Relaxed structures from a DFT study of cyclo[CH2CHCHCHCH2CHCHCH] adsorbed on Si-terminated PtSi(011) (axes b < a < c)

They can include metastable forms and reference structures, such as a clean host or a free molecule. Learned potentials proposed many of the starting structures, and made any amorphous part.

A slab (C8H10Pt48Si48), relaxed in rev-vdW-DF2 with the first 48 atoms held:
114
Lattice="13.2958 0 0 -5.9615 11.8844 0 0 0 25" pbc="T T F"
Si 6.135 1.099 6
Si 12.101 1.52 6
Si 1.321 4.07 6
Si 7.286 4.491 6
Si -3.494 7.041 6
Si 2.472 7.462 6
Si 4.988 10.012 6
Si -2.342 10.433 6
Pt 3.877 0.831 6.859
Pt 8.06 2.352 6.859
Pt -0.938 3.802 6.859
Pt 3.245 5.323 6.859
Pt 7.544 6.773 6.859
Pt -1.569 8.294 6.859
Pt 2.729 9.744 6.859
Pt 6.912 11.265 6.859
Pt 10.164 0.376 7.21
Pt 1.167 1.826 7.21
Pt 5.35 3.347 7.21
Pt 9.648 4.797 7.21
Pt 0.535 6.318 7.21
Pt 4.834 7.768 7.21
Pt -4.279 9.289 7.21
Pt 0.019 10.739 7.21
Si 7.906 0.108 8.069
Si 10.422 2.658 8.069
Si 3.091 3.079 8.069
Si 5.607 5.629 8.069
Si -1.723 6.051 8.069
Si 0.793 8.601 8.069
Si 6.758 9.022 8.069
Si -4.021 11.572 8.069
Si 4.608 0.151 9.099
Si 7.124 2.701 9.099
Si -0.206 3.122 9.099
Si 2.31 5.672 9.099
Si 8.275 6.093 9.099
Si -2.505 8.643 9.099
Si 3.461 9.065 9.099
Si 5.977 11.615 9.099
Pt 0.567 0.984 9.958
Pt 4.866 2.433 9.958
Pt 9.049 3.955 9.958
Pt 0.051 5.405 9.958
Pt 4.234 6.926 9.958
Pt 8.533 8.376 9.958
Pt -0.58 9.897 9.958
Pt 3.719 11.347 9.958
Pt 6.36 4.923 10.248
Pt -2.675 6.419 10.248
Pt 6.949 0.476 10.265
Pt 11.171 1.97 10.264
Pt 2.131 3.442 10.258
Pt 1.545 7.913 10.261
Pt 5.806 9.381 10.268
Pt -3.266 10.885 10.267
Si 2.841 1.305 11.124
Si 8.937 1.642 11.127
Si -1.971 4.273 11.109
Si 4.119 4.612 11.084
Si 6.542 7.219 11.112
Si -0.688 7.584 11.121
Si 1.69 10.218 11.123
Si 7.788 10.571 11.109
Si -0.437 1.255 12.279
Si 5.513 1.645 12.295
Si 8.021 4.199 12.281
Si 0.688 4.637 12.283
Si 3.217 7.194 12.287
Si 9.197 7.612 12.298
Si -1.585 10.147 12.289
Si 4.38 10.569 12.276
Pt 10.527 0.995 13.041
Pt 1.535 2.456 13.038
Pt 5.688 3.965 13.044
Pt 10.013 5.41 12.991
Pt 5.227 8.373 13.032
Pt -3.927 9.913 13.045
Pt 0.392 11.353 13.046
Pt 0.904 6.94 13.057
Pt 3.558 0.43 13.209
Pt 7.813 1.92 13.204
Pt -1.25 3.41 13.199
Pt 3.003 4.883 13.161
Pt 7.24 6.405 13.246
Pt -1.797 7.851 13.205
Pt 2.431 9.358 13.208
Pt 6.675 10.87 13.197
Si 4.929 6.13 14.066
Si 7.443 8.773 14.139
Si 1.277 0.208 14.172
Si 3.8 2.728 14.155
Si 9.767 3.156 14.156
Si -1.021 5.698 14.174
Si 0.143 9.099 14.172
Si 2.667 11.657 14.168
H 9.18 6.694 15.511
C 8.152 6.887 15.841
H 7.902 4.827 15.857
C 7.384 5.777 16.032
C 4.795 6.321 15.988
H 3.478 8.04 16.038
C 7.825 8.334 15.983
H 8.766 8.867 16.199
H 3.894 5.747 16.267
C 4.514 7.757 16.263
C 6.008 5.629 16.644
H 5.788 4.551 16.654
C 5.315 8.762 16.663
H 4.83 9.741 16.734
C 6.777 8.76 17.037
H 7.033 9.788 17.331
H 6.05 5.939 17.704
H 6.945 8.145 17.94

A slab (C8H10Pt48Si48), relaxed in rev-vdW-DF2 with the first 48 atoms held:
114
Lattice="13.2958 0 0 -5.9615 11.8844 0 0 0 25" pbc="T T F"
Si 6.135 1.099 6
Si 12.101 1.52 6
Si 1.321 4.07 6
Si 7.286 4.491 6
Si -3.494 7.041 6
Si 2.472 7.462 6
Si 4.988 10.012 6
Si -2.342 10.433 6
Pt 3.877 0.831 6.859
Pt 8.06 2.352 6.859
Pt -0.938 3.802 6.859
Pt 3.245 5.323 6.859
Pt 7.544 6.773 6.859
Pt -1.569 8.294 6.859
Pt 2.729 9.744 6.859
Pt 6.912 11.265 6.859
Pt 10.164 0.376 7.21
Pt 1.167 1.826 7.21
Pt 5.35 3.347 7.21
Pt 9.648 4.797 7.21
Pt 0.535 6.318 7.21
Pt 4.834 7.768 7.21
Pt -4.279 9.289 7.21
Pt 0.019 10.739 7.21
Si 7.906 0.108 8.069
Si 10.422 2.658 8.069
Si 3.091 3.079 8.069
Si 5.607 5.629 8.069
Si -1.723 6.051 8.069
Si 0.793 8.601 8.069
Si 6.758 9.022 8.069
Si -4.021 11.572 8.069
Si 4.608 0.151 9.099
Si 7.124 2.701 9.099
Si -0.206 3.122 9.099
Si 2.31 5.672 9.099
Si 8.275 6.093 9.099
Si -2.505 8.643 9.099
Si 3.461 9.065 9.099
Si 5.977 11.615 9.099
Pt 0.567 0.984 9.958
Pt 4.866 2.433 9.958
Pt 9.049 3.955 9.958
Pt 0.051 5.405 9.958
Pt 4.234 6.926 9.958
Pt 8.533 8.376 9.958
Pt -0.58 9.897 9.958
Pt 3.719 11.347 9.958
Pt 11.178 1.973 10.247
Pt 5.789 9.378 10.247
Pt 6.954 0.469 10.263
Pt 2.139 3.447 10.267
Pt 6.362 4.934 10.257
Pt -2.675 6.415 10.261
Pt 1.55 7.91 10.265
Pt -3.275 10.882 10.269
Si 2.864 1.302 11.109
Si 8.943 1.641 11.108
Si -1.968 4.272 11.121
Si 4.133 4.61 11.124
Si 6.518 7.235 11.083
Si -0.68 7.579 11.124
Si 1.701 10.21 11.127
Si 7.758 10.57 11.118
Si -0.413 1.237 12.297
Si 5.558 1.659 12.278
Si 8.077 4.181 12.283
Si 0.725 4.619 12.289
Si 3.238 7.151 12.295
Si 9.229 7.59 12.288
Si -1.573 10.14 12.275
Si 4.398 10.539 12.281
Pt 10.546 0.979 12.985
Pt 1.567 2.421 13.044
Pt 5.748 3.96 13.038
Pt 0.916 6.927 13.046
Pt 5.234 8.348 13.039
Pt -3.915 9.914 13.037
Pt 0.41 11.342 13.04
Pt 10.038 5.407 13.057
Pt 3.632 0.443 13.198
Pt 7.848 1.899 13.199
Pt -1.232 3.401 13.204
Pt 3.029 4.859 13.208
Pt 7.259 6.361 13.161
Pt -1.781 7.856 13.21
Pt 2.453 9.33 13.204
Pt 6.718 10.833 13.258
Si 1.417 0.192 14.142
Si 7.509 8.64 14.064
Si 3.855 2.722 14.173
Si 9.791 3.129 14.174
Si -0.987 5.694 14.172
Si 4.974 6.107 14.155
Si 0.168 9.097 14.169
Si 2.68 11.633 14.153
H 12.072 0.839 15.477
C 12.695 0 15.81
H 4.995 10.75 15.793
C 0.838 0.347 15.981
C 7.707 8.617 15.99
C 6.074 10.701 15.979
H -3.467 8.201 16.078
H 0.897 1.427 16.195
H 7.584 7.558 16.275
C -4.183 9.005 16.288
H 5.664 8.731 16.601
C 6.535 9.405 16.61
C -3.645 10.169 16.692
H -2.554 10.17 16.782
C -4.3 11.48 17.052
H 2.464 0.281 17.361
H 6.765 9.587 17.676
H -4.944 11.359 17.943

A slab (C8H10Pt48Si48), relaxed in rev-vdW-DF2 with the first 48 atoms held:
114
Lattice="13.2958 0 0 -5.9615 11.8844 0 0 0 25" pbc="T T F"
Si 6.135 1.099 6
Si 12.101 1.52 6
Si 1.321 4.07 6
Si 7.286 4.491 6
Si -3.494 7.041 6
Si 2.472 7.462 6
Si 4.988 10.012 6
Si -2.342 10.433 6
Pt 3.877 0.831 6.859
Pt 8.06 2.352 6.859
Pt -0.938 3.802 6.859
Pt 3.245 5.323 6.859
Pt 7.544 6.773 6.859
Pt -1.569 8.294 6.859
Pt 2.729 9.744 6.859
Pt 6.912 11.265 6.859
Pt 10.164 0.376 7.21
Pt 1.167 1.826 7.21
Pt 5.35 3.347 7.21
Pt 9.648 4.797 7.21
Pt 0.535 6.318 7.21
Pt 4.834 7.768 7.21
Pt -4.279 9.289 7.21
Pt 0.019 10.739 7.21
Si 7.906 0.108 8.069
Si 10.422 2.658 8.069
Si 3.091 3.079 8.069
Si 5.607 5.629 8.069
Si -1.723 6.051 8.069
Si 0.793 8.601 8.069
Si 6.758 9.022 8.069
Si -4.021 11.572 8.069
Si 4.608 0.151 9.099
Si 7.124 2.701 9.099
Si -0.206 3.122 9.099
Si 2.31 5.672 9.099
Si 8.275 6.093 9.099
Si -2.505 8.643 9.099
Si 3.461 9.065 9.099
Si 5.977 11.615 9.099
Pt 0.567 0.984 9.958
Pt 4.866 2.433 9.958
Pt 9.049 3.955 9.958
Pt 0.051 5.405 9.958
Pt 4.234 6.926 9.958
Pt 8.533 8.376 9.958
Pt -0.58 9.897 9.958
Pt 3.719 11.347 9.958
Pt -2.688 6.432 10.241
Pt 6.954 0.474 10.27
Pt 11.173 1.955 10.26
Pt 2.141 3.441 10.254
Pt 6.358 4.937 10.262
Pt 1.548 7.905 10.284
Pt 5.803 9.387 10.265
Pt -3.271 10.88 10.263
Si -1.952 4.273 11.037
Si 2.85 1.298 11.111
Si 8.938 1.636 11.125
Si 4.126 4.611 11.126
Si 6.504 7.242 11.121
Si -0.685 7.586 11.115
Si 1.695 10.215 11.13
Si 7.793 10.55 11.12
Si -0.449 1.192 12.271
Si 5.535 1.653 12.293
Si 8.023 4.194 12.3
Si 0.724 4.614 12.292
Si 3.204 7.166 12.301
Si 9.191 7.589 12.273
Si -1.568 10.14 12.287
Si 4.361 10.558 12.301
Pt 10.03 5.388 12.943
Pt 1.535 2.418 13.014
Pt 5.198 8.372 13.039
Pt -3.902 9.888 13.033
Pt 10.505 0.977 13.083
Pt -1.241 3.384 13.112
Pt 5.715 3.954 13.066
Pt 0.867 6.885 13.123
Pt 0.399 11.361 13.052
Pt 3.578 0.421 13.191
Pt 7.852 1.923 13.235
Pt 3.016 4.871 13.211
Pt 7.238 6.374 13.203
Pt -1.795 7.849 13.191
Pt 2.402 9.324 13.215
Pt 6.675 10.809 13.203
Si 1.303 0.15 14.143
Si 9.828 3.2 14.131
Si -1.09 5.652 14.129
Si 3.791 2.706 14.166
Si 4.955 6.125 14.167
Si 7.477 8.664 14.165
Si 0.122 9.091 14.174
Si 2.661 11.626 14.17
H -0.973 2.684 15.358
H 9.851 5.797 15.95
C 9.801 3.652 16.008
C -1.335 5.431 16.037
H 8.726 3.87 16.153
H -0.032 1.515 16.284
H -1.329 6.506 16.304
C -0.706 2.381 16.398
C 10.494 5.007 16.374
C -0.205 4.818 16.808
C 10.121 2.47 16.876
C 0.053 3.518 17.017
C 11.334 1.937 17.087
H 0.481 5.541 17.26
H 9.268 2.018 17.392
H 10.41 5.091 17.473
H 0.913 3.259 17.641
H 11.418 1.096 17.782

A slab (C8H10Pt48Si48), relaxed in rev-vdW-DF2 with the first 48 atoms held:
114
Lattice="13.2958 0 0 -5.9615 11.8844 0 0 0 25" pbc="T T F"
Si 6.135 1.099 6
Si 12.101 1.52 6
Si 1.321 4.07 6
Si 7.286 4.491 6
Si -3.494 7.041 6
Si 2.472 7.462 6
Si 4.988 10.012 6
Si -2.342 10.433 6
Pt 3.877 0.831 6.859
Pt 8.06 2.352 6.859
Pt -0.938 3.802 6.859
Pt 3.245 5.323 6.859
Pt 7.544 6.773 6.859
Pt -1.569 8.294 6.859
Pt 2.729 9.744 6.859
Pt 6.912 11.265 6.859
Pt 10.164 0.376 7.21
Pt 1.167 1.826 7.21
Pt 5.35 3.347 7.21
Pt 9.648 4.797 7.21
Pt 0.535 6.318 7.21
Pt 4.834 7.768 7.21
Pt -4.279 9.289 7.21
Pt 0.019 10.739 7.21
Si 7.906 0.108 8.069
Si 10.422 2.658 8.069
Si 3.091 3.079 8.069
Si 5.607 5.629 8.069
Si -1.723 6.051 8.069
Si 0.793 8.601 8.069
Si 6.758 9.022 8.069
Si -4.021 11.572 8.069
Si 4.608 0.151 9.099
Si 7.124 2.701 9.099
Si -0.206 3.122 9.099
Si 2.31 5.672 9.099
Si 8.275 6.093 9.099
Si -2.505 8.643 9.099
Si 3.461 9.065 9.099
Si 5.977 11.615 9.099
Pt 0.567 0.984 9.958
Pt 4.866 2.433 9.958
Pt 9.049 3.955 9.958
Pt 0.051 5.405 9.958
Pt 4.234 6.926 9.958
Pt 8.533 8.376 9.958
Pt -0.58 9.897 9.958
Pt 3.719 11.347 9.958
Pt 6.363 4.933 10.247
Pt 6.951 0.474 10.265
Pt 11.171 1.969 10.265
Pt 2.133 3.443 10.261
Pt -2.674 6.415 10.255
Pt 1.544 7.911 10.264
Pt 5.795 9.383 10.269
Pt -3.262 10.881 10.265
Si 2.844 1.303 11.12
Si 8.939 1.64 11.125
Si -1.973 4.271 11.117
Si 4.115 4.617 11.093
Si 6.54 7.233 11.083
Si -0.689 7.582 11.128
Si 1.691 10.215 11.127
Si 7.795 10.566 11.094
Si -0.437 1.242 12.277
Si 5.52 1.639 12.294
Si 8.037 4.186 12.281
Si 0.691 4.631 12.288
Si 3.198 7.18 12.287
Si 9.219 7.598 12.295
Si -1.579 10.141 12.292
Si 4.378 10.553 12.282
Pt 10.533 0.98 13.035
Pt 1.533 2.449 13.036
Pt 5.684 3.968 13.005
Pt 10.016 5.405 13.026
Pt 5.204 8.339 13.031
Pt -3.919 9.899 13.049
Pt 0.397 11.347 13.049
Pt 0.896 6.931 13.067
Pt 3.561 0.423 13.203
Pt 7.819 1.908 13.204
Pt -1.252 3.4 13.201
Pt 3.006 4.888 13.189
Pt 7.255 6.391 13.188
Pt -1.793 7.849 13.217
Pt 2.428 9.351 13.214
Pt 6.682 10.834 13.166
Si 1.274 0.186 14.149
Si 3.803 2.722 14.136
Si 4.949 6.127 14.117
Si 7.452 8.7 14.106
Si 9.767 3.136 14.171
Si -1.028 5.686 14.181
Si 0.146 9.098 14.182
Si 2.673 11.649 14.176
H 6.715 4.416 15.808
C 5.179 5.931 16.036
C 7.442 8.731 16.043
C 6.602 5.474 16.068
H 4.564 5.038 16.245
H 5.903 10.243 16.227
H 8.655 5.478 16.256
C 7.768 6.119 16.311
H 8.096 9.596 16.253
C 6.05 9.165 16.368
H 9.162 7.647 16.674
C 4.944 8.487 16.722
C 8.07 7.523 16.753
H 4.056 9.111 16.867
C 4.7 7.028 17.003
H 3.61 6.904 17.089
H 7.843 7.61 17.833
H 5.099 6.777 18.005

A slab (C8H10Pt48Si48), relaxed in rev-vdW-DF2 with the first 48 atoms held:
114
Lattice="13.2958 0 0 -5.9615 11.8844 0 0 0 25" pbc="T T F"
Si 6.135 1.099 6
Si 12.101 1.52 6
Si 1.321 4.07 6
Si 7.286 4.491 6
Si -3.494 7.041 6
Si 2.472 7.462 6
Si 4.988 10.012 6
Si -2.342 10.433 6
Pt 3.877 0.831 6.859
Pt 8.06 2.352 6.859
Pt -0.938 3.802 6.859
Pt 3.245 5.323 6.859
Pt 7.544 6.773 6.859
Pt -1.569 8.294 6.859
Pt 2.729 9.744 6.859
Pt 6.912 11.265 6.859
Pt 10.164 0.376 7.21
Pt 1.167 1.826 7.21
Pt 5.35 3.347 7.21
Pt 9.648 4.797 7.21
Pt 0.535 6.318 7.21
Pt 4.834 7.768 7.21
Pt -4.279 9.289 7.21
Pt 0.019 10.739 7.21
Si 7.906 0.108 8.069
Si 10.422 2.658 8.069
Si 3.091 3.079 8.069
Si 5.607 5.629 8.069
Si -1.723 6.051 8.069
Si 0.793 8.601 8.069
Si 6.758 9.022 8.069
Si -4.021 11.572 8.069
Si 4.608 0.151 9.099
Si 7.124 2.701 9.099
Si -0.206 3.122 9.099
Si 2.31 5.672 9.099
Si 8.275 6.093 9.099
Si -2.505 8.643 9.099
Si 3.461 9.065 9.099
Si 5.977 11.615 9.099
Pt 0.567 0.984 9.958
Pt 4.866 2.433 9.958
Pt 9.049 3.955 9.958
Pt 0.051 5.405 9.958
Pt 4.234 6.926 9.958
Pt 8.533 8.376 9.958
Pt -0.58 9.897 9.958
Pt 3.719 11.347 9.958
Pt 6.94 0.492 10.246
Pt 11.173 1.963 10.283
Pt 2.137 3.444 10.266
Pt 6.358 4.937 10.265
Pt -2.673 6.417 10.271
Pt 1.544 7.896 10.257
Pt 5.81 9.383 10.256
Pt -3.268 10.878 10.261
Si 1.712 10.217 11.029
Si 2.837 1.299 11.12
Si 8.94 1.646 11.125
Si -1.972 4.272 11.129
Si 4.128 4.607 11.123
Si 6.517 7.239 11.114
Si -0.685 7.575 11.129
Si 7.795 10.552 11.124
Si -0.463 1.221 12.297
Si 5.527 1.652 12.274
Si 8.056 4.199 12.29
Si 0.696 4.614 12.301
Si 3.224 7.129 12.274
Si 9.205 7.593 12.294
Si -1.599 10.134 12.302
Si 4.383 10.554 12.287
Pt 1.532 2.426 13.038
Pt 5.724 3.949 13.045
Pt 5.206 8.359 13.016
Pt 0.4 11.336 12.953
Pt 10.496 0.94 13.117
Pt 10.028 5.418 13.052
Pt 0.883 6.912 13.094
Pt 2.425 9.311 13.078
Pt -3.91 9.896 13.063
Pt 3.574 0.431 13.202
Pt 7.835 1.913 13.212
Pt -1.266 3.377 13.212
Pt 3.011 4.866 13.205
Pt 7.243 6.364 13.196
Pt -1.77 7.866 13.234
Pt 6.683 10.812 13.206
Si 0.223 9.144 14.127
Si 2.562 11.597 14.117
Si 1.288 0.179 14.164
Si 3.811 2.72 14.165
Si 9.755 3.148 14.175
Si -1.005 5.678 14.163
Si 4.96 6.109 14.165
Si 7.463 8.649 14.162
H 4.411 10.065 15.547
C 0.197 9.573 16.012
C 2.499 11.076 15.976
H 0.444 11.705 16.049
H -0.864 9.873 16.139
C 3.526 9.995 16.19
C 1.02 10.836 16.413
H 8.788 0.109 16.51
H -0.433 7.564 16.547
C 0.362 8.289 16.761
H 4.362 8.276 17.008
C 3.52 8.976 17.061
H 0.971 10.903 17.512
C 1.304 7.89 17.628
H 1.203 6.878 18.031
C 2.49 8.687 18.122
H 2.151 9.63 18.578
H 2.976 8.122 18.93
